Relaxed structures from a DFT study of a C dangling bond (backed by three C, a C on a Si site of the top layer) near the interface of SiO2 on the polar faces of 4H-SiC (model 4)

They can include metastable forms and reference structures, such as a clean host or a free molecule. Learned potentials proposed many of the starting structures, and made any amorphous part.

A reaction's end (C92H9O62Si118, net moment 1 μB), relaxed in HSE06:
281
Lattice="11.0972 0 0 -0.4268 11.089 0 -0.2095 -0.4619 25.8273" pbc="T T T"
C 10.216 9.21 0.564
C 1.645 0.391 0.729
C 9.738 1.122 0.731
C 6.71 1.917 0.7
C 0.762 3.329 0.724
C 8.885 4.121 0.661
C 7.175 9.961 0.68
C 3.769 2.572 0.845
C 5.922 4.713 0.819
C 2.945 5.532 0.793
C -0.041 6.28 0.776
C 8.046 7.029 0.807
C 5.07 7.735 0.841
C 2.186 8.562 0.773
C 4.181 10.663 0.76
Si 6.317 0.15 1.266
Si 8.45 2.372 1.309
Si 1.682 6.79 1.32
Si 9.77 7.519 1.323
Si 0.805 9.743 1.323
Si 8.919 10.456 1.264
Si 3.349 0.839 1.391
Si 0.35 1.607 1.357
Si 2.479 3.816 1.369
Si 10.594 4.569 1.354
Si 7.626 5.303 1.389
Si 4.646 6.003 1.375
Si 6.771 8.239 1.394
Si 5.445 3.055 1.531
Si 3.842 8.969 1.531
C 6.352 0.127 3.202
C 0.364 1.597 3.243
C 8.471 2.349 3.22
C 10.603 4.557 3.245
C 1.664 6.79 3.231
C 9.766 7.523 3.228
C 0.795 9.723 3.224
C 8.912 10.459 3.187
C 3.355 0.844 3.277
C 2.49 3.811 3.265
C 7.625 5.293 3.275
C 4.657 6.015 3.274
C 6.777 8.256 3.275
C 5.478 3.058 3.362
C 3.81 8.985 3.362
Si 9.75 1.102 3.844
Si 1.642 0.36 3.872
Si 6.782 1.831 3.891
Si 3.759 2.572 3.917
Si 0.783 3.324 3.875
Si 8.904 4.06 3.88
Si 5.926 4.797 3.919
Si 2.933 5.541 3.871
Si -0.052 6.29 3.854
Si 8.063 7.024 3.879
Si 5.087 7.741 3.921
Si 2.076 8.498 3.891
Si 10.184 9.238 3.855
Si 7.204 9.985 3.853
Si 4.231 10.726 3.901
C 9.751 1.102 5.743
C -0.058 6.282 5.745
C 10.182 9.242 5.746
C 1.645 0.363 5.758
C 6.78 1.835 5.778
C 3.775 2.576 5.788
C 0.785 3.319 5.757
C 8.905 4.054 5.765
C 5.926 4.798 5.79
C 2.93 5.541 5.755
C 8.056 7.018 5.766
C 5.075 7.752 5.791
C 2.071 8.501 5.769
C 7.201 9.984 5.75
C 4.224 10.723 5.78
Si 8.055 0.608 6.405
Si 5.071 1.35 6.414
Si 2.065 2.093 6.394
Si 10.181 2.822 6.397
Si 7.205 3.561 6.411
Si 4.21 4.306 6.391
Si 1.219 5.046 6.375
Si 9.334 5.781 6.386
Si 6.349 6.522 6.411
Si 3.358 7.265 6.392
Si 0.362 8.007 6.386
Si 8.476 8.749 6.384
Si 5.5 9.486 6.407
Si 2.508 10.228 6.392
Si 10.605 10.966 6.382
C -0.063 -0.117 8.274
C 8.052 0.609 8.3
C 5.072 1.345 8.305
C 2.069 2.102 8.277
C 10.181 2.82 8.299
C 7.206 3.562 8.306
C 4.214 4.3 8.268
C 1.22 5.044 8.258
C 9.327 5.779 8.276
C 6.335 6.521 8.292
C 3.357 7.263 8.276
C 0.361 8.008 8.277
C 8.47 8.747 8.277
C 5.498 9.486 8.305
C 2.509 10.229 8.281
Si 1.652 0.38 8.885
Si 9.75 1.095 8.936
Si 6.776 1.84 8.938
Si 3.784 2.58 8.89
Si 0.789 3.333 8.911
Si 8.915 4.059 8.932
Si 5.914 4.791 8.906
Si 2.932 5.526 8.874
Si -0.059 6.269 8.881
Si 8.04 7.014 8.888
Si 5.058 7.761 8.916
Si 2.079 8.498 8.888
Si 10.176 9.251 8.889
Si 7.205 9.979 8.935
Si 4.212 10.71 8.935
C 2.936 5.512 10.739
C 1.655 0.392 10.753
C 9.741 1.091 10.841
C 6.776 1.841 10.834
C 3.787 2.573 10.759
C 0.787 3.34 10.806
C 8.919 4.063 10.835
C 5.906 4.785 10.788
C -0.054 6.267 10.752
C 8.033 7.013 10.756
C 5.053 7.764 10.809
C 2.079 8.493 10.762
C 10.18 9.256 10.765
C 7.205 9.981 10.836
C 4.21 10.703 10.841
Si 1.664 6.746 11.345
Si 9.759 7.511 11.317
Si 0.806 9.752 11.344
Si 3.359 0.875 11.421
Si 0.36 1.606 11.402
Si 5.468 3.059 11.431
Si 2.517 3.789 11.4
Si 7.609 5.287 11.41
Si 4.622 6.026 11.388
Si 6.772 8.253 11.425
Si 6.348 0.119 11.478
Si 8.478 2.346 11.486
Si 10.624 4.582 11.491
Si 3.755 8.974 11.475
Si 8.911 10.445 11.514
C 9.752 7.507 13.131
C 1.704 6.684 13.185
C 0.852 9.802 13.18
C 0.341 1.611 13.255
C 2.656 3.642 13.321
C 7.566 5.27 13.29
C 4.601 6.03 13.258
C 6.779 8.246 13.314
C 6.345 0.122 13.379
C 3.401 1.058 13.363
C 8.451 2.361 13.405
C 5.277 3.003 13.368
C 3.729 8.977 13.441
C 10.659 4.605 13.492
C 8.92 10.411 13.535
C 3.776 2.571 13.594
Si 8.1 7.013 13.808
Si 1.655 0.421 13.857
Si 5.807 4.773 13.888
Si 2.941 5.449 13.872
Si 0.006 6.478 13.919
Si 5.087 7.711 13.917
Si 1.902 8.422 13.907
Si 10.355 9.104 13.922
Si 9.768 1.109 13.988
Si 6.717 1.862 14.011
Si 0.866 3.272 13.956
Si 8.867 4.114 14.014
Si 4.185 10.756 13.965
Si 7.135 9.939 14.061
C 0.386 8.014 15.127
O 8.442 6.983 15.417
O 1.422 0.396 15.493
O 5.657 4.91 15.513
O 2.814 5.429 15.503
O 5.37 7.511 15.53
O 10.022 1.223 15.619
O 6.917 1.932 15.637
O 0.873 2.997 15.594
O 8.617 4.361 15.637
O 4.238 10.623 15.602
O 6.763 9.875 15.691
Si 0.439 1.522 16.158
H 0.393 8.074 16.207
H 3.368 2.138 16.455
Si 8.461 5.756 16.478
Si 5.612 6.216 16.489
H 3.454 1.411 16.574
Si 5.442 10.211 16.61
Si 2.904 5.505 17.111
Si 6.727 1.858 17.238
O 7.046 6.036 17.276
O 9.785 5.76 17.393
O 4.306 6.286 17.45
O 1.447 6.103 17.524
O 6.195 0.382 17.555
O 5.599 2.934 17.624
O 0.539 1.446 17.744
O 4.877 9.199 17.766
O 3.217 4.138 17.918
O 8.031 1.975 18.209
Si -0.019 6.221 18.225
O -0.341 7.776 18.564
Si 4.494 3.462 18.667
O 10.506 10.391 19.148
Si 0.241 0.883 19.221
Si 4.579 9.624 19.315
O 3.932 -0.265 19.466
O 3.791 2.288 19.475
O 0.05 5.256 19.543
Si -0.017 8.958 19.617
O 5.381 4.349 19.714
O 10.119 1.777 19.818
Si 8.499 1.957 19.775
O 1.582 9.009 19.763
O 5.954 10.004 20.016
O 1.601 0.968 20.095
Si 3.218 0.987 20.184
O 2.252 6.472 20.235
O 4.025 8.369 20.186
O 7.91 3.369 20.36
Si 2.529 8.024 20.623
O 7.958 0.758 20.739
Si 1.082 5.464 20.753
Si 6.446 3.897 20.859
O 8.245 9.274 20.95
O 10.568 8.494 21.081
Si 7.061 10.346 21.097
O 1.794 4.162 21.404
O 5.816 2.607 21.595
O 8.582 6.757 21.746
O 3.65 1.105 21.754
Si 9.155 8.267 21.806
O 6.571 5.137 21.883
O 0.388 6.187 22.024
O 2.146 8.209 22.202
Si 4.578 2.182 22.516
O 6.544 10.068 22.613
Si 7.497 6.11 22.764
O 3.792 3.534 22.93
Si 2.437 4.372 22.895
Si 1.382 7.025 23.021
O 2.594 5.949 23.303
O 6.637 7.379 23.385
O 9.199 8.575 23.41
Si 6.244 8.944 23.745
O 5.201 1.573 23.89
O 8.237 5.182 23.91
O 4.639 9.032 23.974
O 0.976 1.423 24.132
O 7.656 2.557 24.072
O 10.124 3.268 24.113
O 1.487 3.904 24.088
O -0.009 10.057 24.093
O 2.971 -0.343 24.168
O 0.334 7.468 24.173
Si 10.382 8.68 24.523
Si 8.654 3.739 24.597
Si 1.474 0.004 24.702
Si 0.472 2.845 24.705
Si 6.27 2.288 24.876
Si 3.465 9.624 24.899
O 7.032 9.454 25.068
O 5.746 3.842 25.246
O 2.451 8.334 25.231
H 9.537 0.673 25.46
H 2.767 5.079 25.53
H -0.252 5.807 25.509
H 7.798 6.561 25.544
H 3.629 2.12 25.58
H 4.799 7.283 25.577

A reaction's end (C92H9O62Si118, net moment 1 μB), relaxed in HSE06:
281
Lattice="11.0972 0 0 -0.4268 11.089 0 -0.2095 -0.4619 25.8273" pbc="T T T"
C 10.215 9.211 0.564
C 1.645 0.391 0.729
C 9.738 1.122 0.732
C 6.71 1.917 0.7
C 0.762 3.329 0.725
C 8.884 4.122 0.66
C 7.175 9.96 0.679
C 3.77 2.573 0.846
C 5.922 4.713 0.819
C 2.945 5.532 0.794
C -0.041 6.28 0.776
C 8.047 7.029 0.806
C 5.07 7.735 0.842
C 2.185 8.562 0.774
C 4.181 10.663 0.761
Si 6.318 0.149 1.267
Si 8.45 2.372 1.309
Si 1.682 6.79 1.321
Si 9.771 7.519 1.323
Si 0.805 9.743 1.324
Si 8.919 10.456 1.264
Si 3.349 0.839 1.392
Si 0.35 1.607 1.358
Si 2.479 3.816 1.37
Si 10.594 4.569 1.354
Si 7.626 5.303 1.39
Si 4.646 6.003 1.376
Si 6.771 8.239 1.394
Si 5.446 3.055 1.532
Si 3.842 8.969 1.532
C 6.353 0.127 3.203
C 0.365 1.597 3.245
C 8.472 2.349 3.22
C 10.604 4.557 3.246
C 1.665 6.79 3.231
C 9.767 7.524 3.228
C 0.796 9.723 3.225
C 8.913 10.459 3.187
C 3.356 0.844 3.278
C 2.491 3.811 3.266
C 7.626 5.292 3.275
C 4.658 6.015 3.275
C 6.778 8.256 3.276
C 5.479 3.058 3.363
C 3.811 8.984 3.363
Si 9.751 1.102 3.845
Si 1.643 0.36 3.873
Si 6.783 1.831 3.892
Si 3.76 2.572 3.919
Si 0.784 3.323 3.876
Si 8.906 4.06 3.881
Si 5.927 4.797 3.92
Si 2.934 5.541 3.872
Si -0.051 6.29 3.854
Si 8.064 7.024 3.88
Si 5.088 7.741 3.922
Si 2.077 8.498 3.892
Si 10.185 9.238 3.856
Si 7.205 9.985 3.854
Si 4.232 10.725 3.902
C 9.753 1.101 5.744
C -0.056 6.282 5.746
C 10.184 9.242 5.747
C 1.647 0.363 5.759
C 6.782 1.835 5.779
C 3.777 2.575 5.789
C 0.787 3.319 5.759
C 8.907 4.054 5.766
C 5.928 4.797 5.791
C 2.932 5.541 5.756
C 8.057 7.018 5.766
C 5.077 7.752 5.792
C 2.073 8.501 5.771
C 7.202 9.984 5.751
C 4.226 10.723 5.781
Si 8.057 0.608 6.406
Si 5.073 1.35 6.416
Si 2.067 2.093 6.396
Si 10.183 2.821 6.398
Si 7.207 3.561 6.412
Si 4.212 4.306 6.393
Si 1.221 5.046 6.377
Si 9.336 5.781 6.387
Si 6.35 6.521 6.412
Si 3.36 7.264 6.394
Si 0.364 8.007 6.387
Si 8.478 8.748 6.385
Si 5.502 9.486 6.408
Si 2.51 10.228 6.394
Si 10.608 10.966 6.384
C -0.059 -0.117 8.276
C 8.054 0.609 8.302
C 5.075 1.345 8.307
C 2.072 2.102 8.279
C 10.184 2.819 8.3
C 7.209 3.561 8.307
C 4.217 4.3 8.27
C 1.223 5.044 8.259
C 9.33 5.779 8.276
C 6.337 6.521 8.293
C 3.359 7.262 8.278
C 0.364 8.008 8.278
C 8.474 8.747 8.277
C 5.5 9.486 8.306
C 2.511 10.229 8.282
Si 1.656 0.38 8.889
Si 9.753 1.094 8.937
Si 6.78 1.84 8.94
Si 3.787 2.58 8.894
Si 0.792 3.333 8.913
Si 8.918 4.058 8.932
Si 5.917 4.79 8.909
Si 2.935 5.526 8.877
Si -0.057 6.269 8.882
Si 8.043 7.014 8.889
Si 5.061 7.761 8.918
Si 2.082 8.498 8.889
Si 10.179 9.251 8.891
Si 7.208 9.978 8.935
Si 4.215 10.709 8.937
C 2.938 5.51 10.742
C 1.662 0.392 10.757
C 9.746 1.09 10.842
C 6.78 1.842 10.836
C 3.791 2.573 10.762
C 0.791 3.34 10.808
C 8.923 4.063 10.835
C 5.91 4.783 10.791
C -0.051 6.267 10.752
C 8.036 7.012 10.755
C 5.056 7.763 10.81
C 2.082 8.493 10.764
C 10.183 9.256 10.767
C 7.209 9.98 10.836
C 4.212 10.703 10.843
Si 1.667 6.747 11.345
Si 9.761 7.512 11.318
Si 0.81 9.753 11.348
Si 3.366 0.878 11.429
Si 0.366 1.606 11.403
Si 5.469 3.057 11.439
Si 2.524 3.785 11.408
Si 7.612 5.287 11.409
Si 4.625 6.024 11.389
Si 6.775 8.251 11.425
Si 6.352 0.118 11.477
Si 8.483 2.345 11.486
Si 10.627 4.582 11.491
Si 3.759 8.973 11.476
Si 8.914 10.444 11.514
C 9.754 7.509 13.132
C 1.704 6.691 13.184
C 0.851 9.802 13.185
C 3.403 1.035 13.347
C 0.349 1.611 13.258
C 2.642 3.659 13.308
C 7.573 5.274 13.29
C 4.604 6.027 13.258
C 6.782 8.244 13.314
C 6.35 0.121 13.376
C 8.464 2.359 13.406
C 5.307 3.008 13.355
C 3.734 8.972 13.446
C 10.658 4.609 13.491
C 8.923 10.411 13.537
C 3.779 2.574 13.768
Si 8.104 7.014 13.809
Si 1.665 0.419 13.854
Si 5.818 4.773 13.882
Si 2.937 5.455 13.865
Si 0.007 6.48 13.919
Si 5.09 7.706 13.918
Si 1.903 8.423 13.91
Si 10.355 9.103 13.924
Si 9.779 1.108 13.988
Si 6.731 1.862 14.003
Si 0.865 3.281 13.951
Si 8.871 4.115 14.012
Si 4.189 10.751 13.96
Si 7.137 9.936 14.058
H 3.761 2.589 14.86
C 0.387 8.013 15.13
O 8.442 6.981 15.418
O 1.468 0.427 15.498
O 5.656 4.898 15.509
O 2.814 5.423 15.497
O 5.368 7.5 15.532
O 10.043 1.217 15.619
O 6.918 1.928 15.633
O 0.886 3.008 15.592
O 8.618 4.357 15.635
O 4.243 10.649 15.6
O 6.757 9.861 15.685
Si 0.457 1.533 16.158
H 0.392 8.072 16.21
Si 8.46 5.751 16.477
Si 5.609 6.204 16.487
Si 5.44 10.207 16.606
H 3.338 1.402 16.909
Si 2.898 5.492 17.105
Si 6.72 1.848 17.231
O 7.044 6.025 17.273
O 9.781 5.754 17.395
O 4.303 6.266 17.45
O 1.444 6.095 17.521
O 6.228 0.361 17.558
O 5.541 2.881 17.59
O 0.547 1.454 17.746
O 4.857 9.2 17.759
O 3.202 4.116 17.902
O 8.011 2.005 18.212
Si -0.021 6.217 18.224
O -0.341 7.773 18.558
Si 4.476 3.445 18.657
O 10.502 10.389 19.136
Si 0.237 0.881 19.217
Si 4.572 9.624 19.312
O 3.932 -0.257 19.472
O 3.768 2.3 19.502
O 0.046 5.255 19.544
Si -0.021 8.957 19.61
O 5.396 4.33 19.679
O 10.111 1.773 19.808
Si 8.491 1.961 19.774
O 1.578 9.012 19.759
O 5.95 9.995 20.01
O 1.59 0.96 20.103
Si 3.207 0.985 20.196
O 2.246 6.473 20.233
O 4.018 8.37 20.182
O 7.913 3.369 20.375
Si 2.522 8.025 20.621
O 7.948 0.756 20.729
Si 1.077 5.465 20.755
Si 6.442 3.896 20.851
O 8.243 9.276 20.948
O 10.564 8.494 21.074
Si 7.054 10.343 21.092
O 1.789 4.164 21.406
O 5.803 2.612 21.59
O 8.578 6.757 21.742
O 3.643 1.101 21.765
Si 9.152 8.267 21.803
O 6.558 5.144 21.868
O 0.383 6.189 22.024
O 2.141 8.211 22.2
Si 4.572 2.183 22.518
O 6.539 10.067 22.609
Si 7.489 6.109 22.756
O 3.786 3.534 22.934
Si 2.432 4.375 22.897
Si 1.379 7.027 23.02
O 2.592 5.952 23.301
O 6.633 7.379 23.381
O 9.199 8.575 23.407
Si 6.241 8.944 23.743
O 5.201 1.574 23.89
O 8.227 5.177 23.901
O 4.637 9.032 23.974
O 0.977 1.426 24.133
O 7.655 2.554 24.071
O 10.121 3.268 24.112
O 1.482 3.909 24.09
O -0.012 10.06 24.094
O 2.97 -0.343 24.169
O 0.333 7.471 24.174
Si 10.38 8.681 24.522
Si 8.65 3.738 24.594
Si 1.472 0.005 24.703
Si 0.47 2.846 24.706
Si 6.27 2.287 24.877
Si 3.463 9.624 24.9
O 7.031 9.453 25.066
O 5.747 3.842 25.247
O 2.45 8.334 25.232
H 9.537 0.674 25.46
H 2.767 5.078 25.531
H -0.25 5.807 25.51
H 7.798 6.56 25.544
H 3.63 2.12 25.581
H 4.8 7.283 25.578
